Relaxed structures from a DFT study of an adlayer of C2H5 on Ru(10-11)

They can include metastable forms and reference structures, such as a clean host or a free molecule. Learned potentials proposed many of the starting structures, and made any amorphous part.

A slab (C6H15Ru56), relaxed in rev-vdW-DF2 with the first 28 atoms held:
77
Lattice="9.7555 0 0 -4.8777 9.4871 0 0 0 25" pbc="T T F"
Ru 3.493 0 6
Ru 8.371 1.355 6
Ru 3.493 2.711 6
Ru -1.385 4.066 6
Ru 3.493 5.421 6
Ru -1.385 6.777 6
Ru 3.493 8.132 6
Ru 0.866 0 6.343
Ru 5.743 1.355 6.343
Ru 0.866 2.711 6.343
Ru 5.744 4.066 6.343
Ru 0.866 5.421 6.343
Ru 5.744 6.777 6.343
Ru 0.866 8.132 6.343
Ru 7.241 0 8.058
Ru 2.363 1.355 8.058
Ru 7.241 2.711 8.058
Ru 2.363 4.066 8.058
Ru -2.515 5.421 8.058
Ru 2.363 6.777 8.058
Ru -2.515 8.132 8.058
Ru 4.614 0 8.401
Ru -0.264 1.355 8.401
Ru 4.614 2.711 8.401
Ru -0.264 4.066 8.401
Ru 4.614 5.421 8.401
Ru -0.264 6.777 8.401
Ru 4.614 8.132 8.401
Ru 6.091 1.36 10.141
Ru 1.221 2.727 10.146
Ru 6.093 6.79 10.149
Ru 6.1 4.069 10.16
Ru 1.212 5.424 10.15
Ru 1.226 8.142 10.155
Ru -3.649 9.483 10.158
Ru 8.36 0.026 10.495
Ru 3.461 1.357 10.483
Ru 8.372 2.682 10.463
Ru 3.482 4.085 10.5
Ru -1.4 5.432 10.489
Ru 3.48 6.767 10.494
Ru -1.38 8.11 10.476
Ru 4.998 0.029 12.13
Ru 5.011 2.697 12.134
Ru 0.086 4.067 12.115
Ru 4.99 8.137 12.119
Ru 0.112 1.358 12.182
Ru 5 5.416 12.185
Ru 0.137 6.801 12.18
Ru 7.195 1.387 12.409
Ru 2.379 2.734 12.44
Ru 2.339 5.404 12.441
Ru -2.507 6.814 12.436
Ru 2.342 0.032 12.454
Ru 7.218 4.094 12.455
Ru 2.362 8.155 12.481
C 1.505 1.259 14.032
C 6.375 5.313 14.033
H 0.352 1.45 14.091
H 5.222 5.51 14.096
C 1.445 6.759 14.059
H 1.908 2.329 14.263
H -2.966 6.378 14.261
H 0.346 6.671 14.303
H 1.853 5.735 14.365
H 2.768 8.612 14.371
C 2.099 7.851 14.914
C 1.819 0.459 15.312
H 6.137 3.548 15.295
C 6.686 4.499 15.306
H -3.597 8.988 15.305
H 2.896 0.246 15.383
H -1.994 4.272 15.37
H 1.348 8.471 15.422
H 2.793 7.41 15.646
H 1.52 1.021 16.215
H 6.402 5.059 16.215

A slab (C8H20Ru56), relaxed in rev-vdW-DF2 with the first 28 atoms held:
84
Lattice="9.7555 0 0 -4.8777 9.4871 0 0 0 25" pbc="T T F"
Ru 3.493 0 6
Ru 8.371 1.355 6
Ru 3.493 2.711 6
Ru -1.385 4.066 6
Ru 3.493 5.421 6
Ru -1.385 6.777 6
Ru 3.493 8.132 6
Ru 0.866 0 6.343
Ru 5.743 1.355 6.343
Ru 0.866 2.711 6.343
Ru 5.744 4.066 6.343
Ru 0.866 5.421 6.343
Ru 5.744 6.777 6.343
Ru 0.866 8.132 6.343
Ru 7.241 0 8.058
Ru 2.363 1.355 8.058
Ru 7.241 2.711 8.058
Ru 2.363 4.066 8.058
Ru -2.515 5.421 8.058
Ru 2.363 6.777 8.058
Ru -2.515 8.132 8.058
Ru 4.614 0 8.401
Ru -0.264 1.355 8.401
Ru 4.614 2.711 8.401
Ru -0.264 4.066 8.401
Ru 4.614 5.421 8.401
Ru -0.264 6.777 8.401
Ru 4.614 8.132 8.401
Ru 6.078 1.361 10.103
Ru 1.218 5.425 10.146
Ru 6.097 6.785 10.142
Ru 1.227 0.012 10.161
Ru 1.231 2.716 10.162
Ru 6.108 4.07 10.156
Ru 1.232 8.147 10.154
Ru 8.342 0.021 10.516
Ru 3.482 1.357 10.49
Ru 8.339 2.71 10.513
Ru 3.47 4.065 10.473
Ru -1.405 5.435 10.487
Ru 3.47 6.775 10.489
Ru -1.403 8.146 10.459
Ru 5.054 0.003 12.119
Ru 0.114 1.365 12.149
Ru 5.06 2.719 12.115
Ru 0.175 4.078 12.13
Ru 4.989 5.417 12.113
Ru 0.102 6.798 12.11
Ru 5.07 8.137 12.126
Ru 7.27 1.359 12.55
Ru 2.392 2.72 12.467
Ru 7.264 4.102 12.461
Ru 2.376 5.442 12.504
Ru -2.499 6.78 12.51
Ru 2.386 8.117 12.457
Ru -2.486 9.485 12.505
C 2.615 1.236 14.281
C -2.39 5.583 14.32
C 2.454 6.64 14.314
H 2.343 2.36 14.374
H 7.077 4.463 14.361
H 2.257 7.78 14.357
H 4.768 1.496 14.539
C 7.509 1.337 14.665
H -0.182 2.018 14.749
H -0.274 5.236 14.691
H 4.588 6.836 14.686
H 1.759 0.79 14.817
H 6.488 6.012 14.835
H 1.548 6.276 14.826
H 9.375 0.247 14.909
H 6.885 0.507 15.038
H 7.041 2.275 15.01
C 3.913 1.024 15.052
C 8.933 1.222 15.177
C -1.129 5.749 15.163
C 3.701 6.382 15.158
H -0.736 9.439 15.161
H 3.888 5.303 15.274
H -0.868 6.812 15.283
H 3.852 1.46 16.068
H -1.262 5.317 16.173
H 3.596 6.819 16.17
H 8.992 1.324 16.279

A slab (C8H20Ru56), relaxed in rev-vdW-DF2 with the first 28 atoms held:
84
Lattice="9.7555 0 0 -4.8777 9.4871 0 0 0 25" pbc="T T F"
Ru 3.493 0 6
Ru 8.371 1.355 6
Ru 3.493 2.711 6
Ru -1.385 4.066 6
Ru 3.493 5.421 6
Ru -1.385 6.777 6
Ru 3.493 8.132 6
Ru 0.866 0 6.343
Ru 5.743 1.355 6.343
Ru 0.866 2.711 6.343
Ru 5.744 4.066 6.343
Ru 0.866 5.421 6.343
Ru 5.744 6.777 6.343
Ru 0.866 8.132 6.343
Ru 7.241 0 8.058
Ru 2.363 1.355 8.058
Ru 7.241 2.711 8.058
Ru 2.363 4.066 8.058
Ru -2.515 5.421 8.058
Ru 2.363 6.777 8.058
Ru -2.515 8.132 8.058
Ru 4.614 0 8.401
Ru -0.264 1.355 8.401
Ru 4.614 2.711 8.401
Ru -0.264 4.066 8.401
Ru 4.614 5.421 8.401
Ru -0.264 6.777 8.401
Ru 4.614 8.132 8.401
Ru 6.1 1.359 10.149
Ru 1.203 2.725 10.14
Ru 1.215 0 10.155
Ru 6.086 4.066 10.151
Ru 1.212 5.416 10.156
Ru 6.091 6.793 10.162
Ru 1.215 8.147 10.155
Ru 8.35 0.011 10.489
Ru 3.462 1.357 10.502
Ru 8.344 2.714 10.484
Ru 3.496 4.048 10.477
Ru -1.408 5.456 10.495
Ru 3.467 6.754 10.494
Ru -1.376 8.143 10.456
Ru 0.099 4.068 12.122
Ru 4.984 8.145 12.133
Ru 0.087 1.358 12.178
Ru 4.992 2.73 12.163
Ru 4.983 5.434 12.177
Ru 0.097 6.782 12.174
Ru 0.102 9.481 12.163
Ru 2.347 2.743 12.423
Ru 7.272 4.098 12.428
Ru 2.398 8.119 12.437
Ru 2.305 0.023 12.454
Ru 7.2 1.361 12.455
Ru 2.314 5.441 12.453
Ru -2.565 6.782 12.463
H 4.909 0.452 14.028
C 1.486 1.297 14.016
C 5.653 1.355 13.961
H 4.908 2.252 14.036
C 6.373 5.52 14.022
C 1.485 6.655 14.026
H 0.332 1.506 14.073
H 5.228 5.271 14.072
H 0.337 6.889 14.072
H 1.898 2.38 14.218
H 6.832 4.453 14.22
H 1.933 7.715 14.248
C 1.767 0.566 15.344
C 6.367 1.347 15.325
H 1.171 4.933 15.325
C 1.744 5.871 15.328
H 2.816 0.239 15.411
H 7.012 0.46 15.418
H 7.008 2.235 15.429
H 2.811 5.62 15.427
C -3.124 6.251 15.353
H -2.084 6.606 15.419
H 5.966 7.12 15.434
H -3.749 9.165 15.421
H 1.558 1.219 16.21
H 5.645 1.341 16.162
H 6.44 5.588 16.216
H 1.448 6.46 16.215

A slab (C8H20Ru56), relaxed in rev-vdW-DF2 with the first 28 atoms held:
84
Lattice="9.7555 0 0 -4.8777 9.4871 0 0 0 25" pbc="T T F"
Ru 3.493 0 6
Ru 8.371 1.355 6
Ru 3.493 2.711 6
Ru -1.385 4.066 6
Ru 3.493 5.421 6
Ru -1.385 6.777 6
Ru 3.493 8.132 6
Ru 0.866 0 6.343
Ru 5.743 1.355 6.343
Ru 0.866 2.711 6.343
Ru 5.744 4.066 6.343
Ru 0.866 5.421 6.343
Ru 5.744 6.777 6.343
Ru 0.866 8.132 6.343
Ru 7.241 0 8.058
Ru 2.363 1.355 8.058
Ru 7.241 2.711 8.058
Ru 2.363 4.066 8.058
Ru -2.515 5.421 8.058
Ru 2.363 6.777 8.058
Ru -2.515 8.132 8.058
Ru 4.614 0 8.401
Ru -0.264 1.355 8.401
Ru 4.614 2.711 8.401
Ru -0.264 4.066 8.401
Ru 4.614 5.421 8.401
Ru -0.264 6.777 8.401
Ru 4.614 8.132 8.401
Ru 6.079 1.361 10.104
Ru 1.218 5.424 10.146
Ru 6.097 6.785 10.142
Ru 1.227 0.012 10.161
Ru 1.231 2.716 10.162
Ru 6.108 4.07 10.155
Ru 1.232 8.146 10.154
Ru 8.342 0.021 10.516
Ru 3.482 1.357 10.49
Ru 8.339 2.711 10.513
Ru 3.47 4.065 10.473
Ru -1.405 5.435 10.487
Ru 3.47 6.775 10.489
Ru -1.403 8.145 10.459
Ru 5.053 0.003 12.12
Ru 0.114 1.365 12.149
Ru 5.059 2.719 12.115
Ru 0.175 4.078 12.13
Ru 4.989 5.417 12.113
Ru 0.102 6.797 12.11
Ru 5.069 8.137 12.126
Ru 7.271 1.36 12.549
Ru 2.393 2.719 12.468
Ru 7.263 4.101 12.461
Ru 2.376 5.442 12.504
Ru -2.499 6.779 12.51
Ru 2.386 8.118 12.457
Ru -2.488 9.484 12.505
C 2.608 1.23 14.283
C -2.389 5.581 14.32
C 2.455 6.641 14.314
H 2.354 2.358 14.373
H 7.075 4.463 14.361
H 2.255 7.781 14.356
H 4.766 1.449 14.537
C 7.5 1.342 14.666
H -0.272 5.23 14.688
H 4.589 6.842 14.684
H 1.745 0.799 14.819
H -0.195 2.039 14.764
H 6.492 6.013 14.835
H 1.551 6.274 14.827
H 9.373 0.266 14.915
H 6.881 0.507 15.037
H 7.023 2.276 15.01
C 3.902 0.999 15.056
C 8.923 1.236 15.184
C -1.126 5.743 15.161
C 3.704 6.386 15.156
H -0.77 9.41 15.175
H 3.894 5.308 15.273
H -0.863 6.806 15.283
H 3.851 1.446 16.067
H -1.259 5.311 16.171
H 3.599 6.823 16.168
H 8.974 1.333 16.288

A slab (C8H20Ru56), relaxed in rev-vdW-DF2 with the first 28 atoms held:
84
Lattice="9.7555 0 0 -4.8777 9.4871 0 0 0 25" pbc="T T F"
Ru 3.493 0 6
Ru 8.371 1.355 6
Ru 3.493 2.711 6
Ru -1.385 4.066 6
Ru 3.493 5.421 6
Ru -1.385 6.777 6
Ru 3.493 8.132 6
Ru 0.866 0 6.343
Ru 5.743 1.355 6.343
Ru 0.866 2.711 6.343
Ru 5.744 4.066 6.343
Ru 0.866 5.421 6.343
Ru 5.744 6.777 6.343
Ru 0.866 8.132 6.343
Ru 7.241 0 8.058
Ru 2.363 1.355 8.058
Ru 7.241 2.711 8.058
Ru 2.363 4.066 8.058
Ru -2.515 5.421 8.058
Ru 2.363 6.777 8.058
Ru -2.515 8.132 8.058
Ru 4.614 0 8.401
Ru -0.264 1.355 8.401
Ru 4.614 2.711 8.401
Ru -0.264 4.066 8.401
Ru 4.614 5.421 8.401
Ru -0.264 6.777 8.401
Ru 4.614 8.132 8.401
Ru 1.209 0.003 10.137
Ru 6.079 6.794 10.147
Ru 6.096 1.366 10.151
Ru 1.22 2.719 10.15
Ru 6.112 4.072 10.168
Ru 1.219 5.413 10.158
Ru 1.214 8.14 10.156
Ru 8.34 0.001 10.479
Ru 3.463 1.363 10.508
Ru 8.346 2.714 10.475
Ru 3.514 4.055 10.467
Ru -1.405 5.458 10.495
Ru 3.47 6.757 10.486
Ru -1.383 8.155 10.504
Ru 0.069 1.363 12.13
Ru 0.126 4.045 12.118
Ru 4.988 8.167 12.12
Ru 5.009 0.002 12.163
Ru 4.993 2.731 12.162
Ru 4.998 5.429 12.176
Ru 0.117 6.768 12.178
Ru 2.335 0.02 12.441
Ru 7.22 1.357 12.448
Ru -2.545 6.825 12.433
Ru 2.415 8.105 12.436
Ru 2.32 2.718 12.475
Ru 7.266 4.119 12.48
Ru 2.33 5.426 12.452
H 4.932 0.411 14.031
C 5.748 1.247 14.017
C 1.5 6.638 14.025
H 5.111 2.195 14.134
C 6.336 5.535 14.052
H 0.35 6.878 14.069
H 1.95 7.699 14.237
C 2.131 1.503 14.277
H 5.229 5.574 14.282
H 2.471 0.403 14.36
H 7.665 3.696 14.389
H -3.069 6.582 14.354
H -0.004 1.133 14.641
H 2.984 2.019 14.764
C 7.032 4.488 14.927
C 0.861 1.632 15.122
H 0.59 2.689 15.264
H 1.203 4.926 15.341
C 1.756 5.876 15.34
H 6.917 0.037 15.403
C 6.47 1.04 15.363
H 7.288 1.76 15.502
H 6.305 3.908 15.513
H 2.825 5.646 15.455
H -1.994 4.965 15.599
H 0.986 1.167 16.118
H 5.774 1.144 16.216
H 1.438 6.468 16.217

A slab (C10H25Ru56), relaxed in rev-vdW-DF2 with the first 28 atoms held:
91
Lattice="9.7555 0 0 -4.8777 9.4871 0 0 0 25" pbc="T T F"
Ru 3.493 0 6
Ru 8.371 1.355 6
Ru 3.493 2.711 6
Ru -1.385 4.066 6
Ru 3.493 5.421 6
Ru -1.385 6.777 6
Ru 3.493 8.132 6
Ru 0.866 0 6.343
Ru 5.743 1.355 6.343
Ru 0.866 2.711 6.343
Ru 5.744 4.066 6.343
Ru 0.866 5.421 6.343
Ru 5.744 6.777 6.343
Ru 0.866 8.132 6.343
Ru 7.241 0 8.058
Ru 2.363 1.355 8.058
Ru 7.241 2.711 8.058
Ru 2.363 4.066 8.058
Ru -2.515 5.421 8.058
Ru 2.363 6.777 8.058
Ru -2.515 8.132 8.058
Ru 4.614 0 8.401
Ru -0.264 1.355 8.401
Ru 4.614 2.711 8.401
Ru -0.264 4.066 8.401
Ru 4.614 5.421 8.401
Ru -0.264 6.777 8.401
Ru 4.614 8.132 8.401
Ru 1.218 0.014 10.135
Ru 1.201 2.728 10.104
Ru 1.211 5.421 10.102
Ru 1.222 8.125 10.138
Ru 6.098 1.372 10.156
Ru 6.09 4.074 10.162
Ru 6.103 6.774 10.165
Ru 3.458 1.378 10.508
Ru 8.348 2.729 10.499
Ru 3.484 4.072 10.532
Ru -1.404 5.414 10.491
Ru 3.471 6.768 10.504
Ru -1.413 8.132 10.476
Ru 3.46 9.482 10.478
Ru 0.177 1.376 12.106
Ru 0.237 4.072 12.126
Ru 0.199 6.779 12.114
Ru 4.992 8.15 12.111
Ru 0.128 9.477 12.099
Ru 5.032 2.717 12.166
Ru 5.051 5.437 12.183
Ru 7.275 1.363 12.435
Ru -2.493 9.465 12.428
Ru 7.34 4.065 12.526
Ru 2.391 5.447 12.546
Ru -2.451 6.83 12.482
Ru 2.396 8.188 12.521
Ru 2.405 2.683 12.57
H 5.041 5.967 14.185
C 7.424 0.006 14.309
H 7.125 1.126 14.33
C -2.431 7.963 14.331
H -2.542 9.11 14.346
H 4.976 2.482 14.467
H 9.577 0.281 14.565
C 2.788 2.382 14.638
C 2.865 5.895 14.559
C 7.524 4.079 14.651
H -0.093 4.538 14.741
H -0.273 7.889 14.686
H 4.346 0.864 14.819
H 2.618 6.94 14.804
H -3.366 7.671 14.84
H -0.472 2.818 14.948
C 4.29 5.563 14.938
H 1.683 9.081 14.864
H 2.025 1.683 15.018
C 4.184 1.932 15.033
H 4.467 4.486 15.028
H 7.148 5.065 14.972
H 6.824 3.327 15.052
H 2.553 3.368 15.066
H 2.131 5.269 15.099
C 3.83 9.38 15.129
C -0.825 3.833 15.183
C -1.215 7.634 15.2
H -1.175 6.562 15.438
H 4.048 8.336 15.399
H 4.625 6.04 15.881
H 8.637 0.47 16.07
H 4.407 2.107 16.104
H -1.246 8.185 16.159
H -0.775 3.962 16.283

A slab (C10H25Ru56), relaxed in rev-vdW-DF2 with the first 28 atoms held:
91
Lattice="9.7555 0 0 -4.8777 9.4871 0 0 0 25" pbc="T T F"
Ru 3.493 0 6
Ru 8.371 1.355 6
Ru 3.493 2.711 6
Ru -1.385 4.066 6
Ru 3.493 5.421 6
Ru -1.385 6.777 6
Ru 3.493 8.132 6
Ru 0.866 0 6.343
Ru 5.743 1.355 6.343
Ru 0.866 2.711 6.343
Ru 5.744 4.066 6.343
Ru 0.866 5.421 6.343
Ru 5.744 6.777 6.343
Ru 0.866 8.132 6.343
Ru 7.241 0 8.058
Ru 2.363 1.355 8.058
Ru 7.241 2.711 8.058
Ru 2.363 4.066 8.058
Ru -2.515 5.421 8.058
Ru 2.363 6.777 8.058
Ru -2.515 8.132 8.058
Ru 4.614 0 8.401
Ru -0.264 1.355 8.401
Ru 4.614 2.711 8.401
Ru -0.264 4.066 8.401
Ru 4.614 5.421 8.401
Ru -0.264 6.777 8.401
Ru 4.614 8.132 8.401
Ru 1.22 0.008 10.147
Ru 6.106 1.355 10.146
Ru 1.206 2.729 10.141
Ru 1.201 8.13 10.148
Ru 6.094 4.076 10.17
Ru 1.22 5.425 10.163
Ru 6.089 6.785 10.155
Ru 3.465 1.375 10.487
Ru 8.355 2.699 10.462
Ru 3.485 4.072 10.492
Ru -1.404 5.422 10.474
Ru 3.488 6.784 10.501
Ru -1.411 8.143 10.478
Ru 3.469 9.472 10.496
Ru 4.996 2.715 12.135
Ru 0.096 4.093 12.124
Ru 0.114 6.753 12.11
Ru 0.096 1.39 12.159
Ru 4.991 5.419 12.194
Ru 5 8.136 12.165
Ru 0.103 9.47 12.167
Ru 2.325 0.026 12.443
Ru 7.202 1.36 12.441
Ru 2.362 2.772 12.422
Ru -2.482 6.796 12.407
Ru 2.362 8.1 12.426
Ru 7.236 4.121 12.459
Ru 2.315 5.436 12.745
C 0.824 0.089 13.987
H 0.068 0.983 14.033
C 5.689 1.301 13.99
H 4.952 0.4 14.065
H 4.959 2.183 14.08
H 5.127 5.274 14.108
H 4.984 8.676 14.07
H 2.538 2.821 14.236
C 6.211 4.866 14.196
H 2.045 8.049 14.218
C 2.299 3.976 14.374
C 2.171 6.885 14.392
H -2.433 6.816 14.462
H 0.159 3.754 14.776
H 6.029 3.96 14.8
H 1.165 6.7 14.809
H 3.224 4.242 14.917
C -2.749 5.883 15.016
H 4.235 6.967 15.12
C 6.47 1.274 15.318
C 1.095 3.976 15.32
C 1.533 0.148 15.352
H 7.097 0.373 15.388
H 2.144 1.058 15.435
H 7.142 2.143 15.394
H -1.815 5.437 15.387
C 3.216 6.834 15.511
H -2.673 8.775 15.483
H 0.97 4.952 15.812
H 6.428 6.273 15.876
H 1.202 3.219 16.119
H 3.18 5.879 16.055
H 0.807 0.145 16.186
H 5.79 1.286 16.189
H 3.04 7.632 16.257

A slab (C10H25Ru56), relaxed in rev-vdW-DF2 with the first 28 atoms held:
91
Lattice="9.7555 0 0 -4.8777 9.4871 0 0 0 25" pbc="T T F"
Ru 3.493 0 6
Ru 8.371 1.355 6
Ru 3.493 2.711 6
Ru -1.385 4.066 6
Ru 3.493 5.421 6
Ru -1.385 6.777 6
Ru 3.493 8.132 6
Ru 0.866 0 6.343
Ru 5.743 1.355 6.343
Ru 0.866 2.711 6.343
Ru 5.744 4.066 6.343
Ru 0.866 5.421 6.343
Ru 5.744 6.777 6.343
Ru 0.866 8.132 6.343
Ru 7.241 0 8.058
Ru 2.363 1.355 8.058
Ru 7.241 2.711 8.058
Ru 2.363 4.066 8.058
Ru -2.515 5.421 8.058
Ru 2.363 6.777 8.058
Ru -2.515 8.132 8.058
Ru 4.614 0 8.401
Ru -0.264 1.355 8.401
Ru 4.614 2.711 8.401
Ru -0.264 4.066 8.401
Ru 4.614 5.421 8.401
Ru -0.264 6.777 8.401
Ru 4.614 8.132 8.401
Ru 1.222 0.021 10.148
Ru 6.1 1.363 10.135
Ru 1.222 2.713 10.144
Ru 1.225 5.419 10.149
Ru 6.087 6.781 10.14
Ru 1.217 8.145 10.138
Ru 6.115 4.071 10.176
Ru 8.349 0.007 10.497
Ru 3.467 1.364 10.493
Ru -1.389 2.708 10.502
Ru 3.477 4.058 10.492
Ru -1.406 5.432 10.472
Ru 3.468 6.768 10.489
Ru -1.418 8.138 10.478
Ru 5.026 0.009 12.126
Ru 5.021 2.713 12.148
Ru 0.15 4.097 12.127
Ru 5.049 5.439 12.143
Ru 0.1 6.767 12.106
Ru 4.997 8.135 12.11
Ru 0.082 1.359 12.211
Ru 2.381 0.007 12.441
Ru 2.361 8.1 12.434
Ru 7.234 1.333 12.465
Ru 2.406 2.716 12.517
Ru 7.286 4.106 12.523
Ru 2.375 5.445 12.488
Ru -2.489 6.826 12.497
C 8.9 1.315 14.164
H 7.737 1.334 14.273
C 2.395 6.604 14.322
C -2.244 8.098 14.277
H 2.284 7.753 14.355
H -2.653 9.175 14.351
H -0.173 8.747 14.549
H -0.599 2.291 14.601
C 6.815 4.051 14.611
H 4.458 8.691 14.575
C 2.266 2.797 14.65
H 4.549 6.464 14.69
H 6.599 2.993 14.828
H 5.887 4.607 14.815
H 1.456 6.297 14.812
H -3.038 7.575 14.846
H 1.452 2.116 14.933
H 1.933 3.814 14.919
H -0.473 7.071 15.044
C -0.914 8.077 15.024
C 9.315 0.177 15.096
H 4.391 3.074 15.089
H 3.858 1.394 15.175
H -0.814 4.256 15.18
C 3.594 6.236 15.194
C 3.55 2.429 15.381
H 3.589 5.162 15.429
H 0.564 0.354 15.508
C -1.819 4.57 15.51
H -1.817 5.665 15.549
H 8.622 0.075 15.952
H -1.033 8.41 16.074
H 3.58 6.784 16.155
H 3.427 2.531 16.478
H -1.953 4.2 16.544

A slab (C10H25Ru56), relaxed in rev-vdW-DF2 with the first 28 atoms held:
91
Lattice="9.7555 0 0 -4.8777 9.4871 0 0 0 25" pbc="T T F"
Ru 3.493 0 6
Ru 8.371 1.355 6
Ru 3.493 2.711 6
Ru -1.385 4.066 6
Ru 3.493 5.421 6
Ru -1.385 6.777 6
Ru 3.493 8.132 6
Ru 0.866 0 6.343
Ru 5.743 1.355 6.343
Ru 0.866 2.711 6.343
Ru 5.744 4.066 6.343
Ru 0.866 5.421 6.343
Ru 5.744 6.777 6.343
Ru 0.866 8.132 6.343
Ru 7.241 0 8.058
Ru 2.363 1.355 8.058
Ru 7.241 2.711 8.058
Ru 2.363 4.066 8.058
Ru -2.515 5.421 8.058
Ru 2.363 6.777 8.058
Ru -2.515 8.132 8.058
Ru 4.614 0 8.401
Ru -0.264 1.355 8.401
Ru 4.614 2.711 8.401
Ru -0.264 4.066 8.401
Ru 4.614 5.421 8.401
Ru -0.264 6.777 8.401
Ru 4.614 8.132 8.401
Ru 1.225 0.008 10.149
Ru 6.103 1.356 10.144
Ru 1.203 2.727 10.147
Ru 6.081 4.068 10.148
Ru 1.205 8.129 10.146
Ru 1.217 5.427 10.163
Ru 6.094 6.785 10.169
Ru 3.463 1.379 10.495
Ru 8.346 2.708 10.473
Ru 3.486 4.065 10.49
Ru -1.41 5.436 10.476
Ru 3.484 6.78 10.501
Ru -1.401 8.159 10.459
Ru 3.468 9.477 10.494
Ru 4.992 2.717 12.148
Ru 0.123 4.097 12.118
Ru 0.095 6.764 12.112
Ru 0.107 1.382 12.163
Ru 4.963 5.431 12.184
Ru 5.004 8.134 12.165
Ru 0.096 9.467 12.16
Ru 2.326 0.01 12.446
Ru 7.204 1.354 12.435
Ru 2.361 2.768 12.429
Ru 7.278 4.08 12.415
Ru 2.363 8.098 12.426
Ru -2.516 6.719 12.458
Ru 2.313 5.442 12.751
C 0.819 0.105 13.993
C 5.695 1.345 13.975
H 4.958 2.24 14.042
C 6.465 5.473 14.043
H 4.958 0.445 14.052
H 0.044 0.978 14.051
H 5.316 5.324 14.117
H 5.008 8.681 14.105
H 2.534 2.844 14.247
H 6.82 4.351 14.183
H 2.017 8.069 14.209
C 2.289 3.994 14.382
C 2.129 6.901 14.384
H 0.146 3.755 14.771
H 1.115 6.727 14.789
H 3.211 4.267 14.928
H 4.185 6.93 15.124
C 1.602 0.211 15.316
C 6.427 1.363 15.33
C 1.077 3.996 15.318
H 7.096 0.494 15.427
H 2.066 1.202 15.41
H 7.048 2.267 15.42
C -2.875 6.084 15.394
H -1.789 6.263 15.414
H -2.467 8.954 15.362
C 3.162 6.844 15.513
H -3.384 7.038 15.567
H 0.934 4.978 15.793
H 1.185 3.254 16.131
H 3.091 5.905 16.082
H 0.942 0.058 16.191
H 5.716 1.345 16.176
H 6.629 5.411 16.234
H 3.01 7.667 16.236

A slab (C12H30Ru56), relaxed in rev-vdW-DF2 with the first 28 atoms held:
98
Lattice="9.7555 0 0 -4.8777 9.4871 0 0 0 25" pbc="T T F"
Ru 3.493 0 6
Ru 8.371 1.355 6
Ru 3.493 2.711 6
Ru -1.385 4.066 6
Ru 3.493 5.421 6
Ru -1.385 6.777 6
Ru 3.493 8.132 6
Ru 0.866 0 6.343
Ru 5.743 1.355 6.343
Ru 0.866 2.711 6.343
Ru 5.744 4.066 6.343
Ru 0.866 5.421 6.343
Ru 5.744 6.777 6.343
Ru 0.866 8.132 6.343
Ru 7.241 0 8.058
Ru 2.363 1.355 8.058
Ru 7.241 2.711 8.058
Ru 2.363 4.066 8.058
Ru -2.515 5.421 8.058
Ru 2.363 6.777 8.058
Ru -2.515 8.132 8.058
Ru 4.614 0 8.401
Ru -0.264 1.355 8.401
Ru 4.614 2.711 8.401
Ru -0.264 4.066 8.401
Ru 4.614 5.421 8.401
Ru -0.264 6.777 8.401
Ru 4.614 8.132 8.401
Ru 6.082 1.351 10.149
Ru 1.211 2.718 10.141
Ru 6.096 4.076 10.135
Ru 1.235 5.43 10.145
Ru 6.094 6.784 10.139
Ru 1.241 0.003 10.171
Ru 1.214 8.137 10.16
Ru 8.36 0.007 10.47
Ru 3.47 1.365 10.47
Ru 8.342 2.724 10.489
Ru 3.472 4.077 10.49
Ru -1.42 5.427 10.504
Ru 3.462 6.783 10.494
Ru -1.396 8.117 10.482
Ru 5.003 0.025 12.149
Ru 0.125 1.333 12.115
Ru 4.981 2.711 12.108
Ru 0.159 4.054 12.138
Ru 5.002 8.167 12.112
Ru 4.965 5.42 12.165
Ru 0.16 6.818 12.156
Ru 2.394 2.655 12.429
Ru 7.253 4.064 12.43
Ru -2.514 6.803 12.435
Ru 7.254 1.393 12.48
Ru 2.41 8.232 12.504
Ru 2.373 5.408 12.559
Ru 2.371 0.004 12.743
H -0.159 4.539 13.857
C 0.716 5.352 13.948
H 0.071 6.336 13.974
C 4.287 5.62 14.147
H 2.09 2.607 14.226
H 3.133 5.65 14.239
C 7.218 2.569 14.298
H 7.053 3.722 14.283
H -2.462 6.874 14.262
C 2.232 1.444 14.39
H 4.513 6.658 14.419
C -2.52 8.052 14.392
C 2.367 8.416 14.634
H 5.363 0.004 14.76
H 1.233 1.227 14.801
H 6.277 2.268 14.787
H -0.402 2.579 14.77
H 3.114 9.203 14.811
H -1.536 8.225 14.852
H 4.587 3.633 14.996
H 2.802 7.489 15.037
H 5.143 8.418 14.975
H 4.269 1.659 15.131
C 8.391 2.353 15.254
C 4.723 4.686 15.266
C 1.068 8.754 15.338
C 1.044 5.161 15.441
C -3.633 8.218 15.436
C 3.27 1.41 15.51
H 5.787 4.843 15.5
H 0.423 7.872 15.468
H 8.431 1.315 15.616
H 1.56 4.203 15.599
H 1.692 5.965 15.816
H 3.337 0.423 15.986
H -1.456 3 16.148
H 0.125 5.156 16.055
H -3.737 7.321 16.071
H -3.418 9.059 16.108
H 4.152 4.875 16.195
H 3.02 2.138 16.304
H 1.236 9.187 16.345
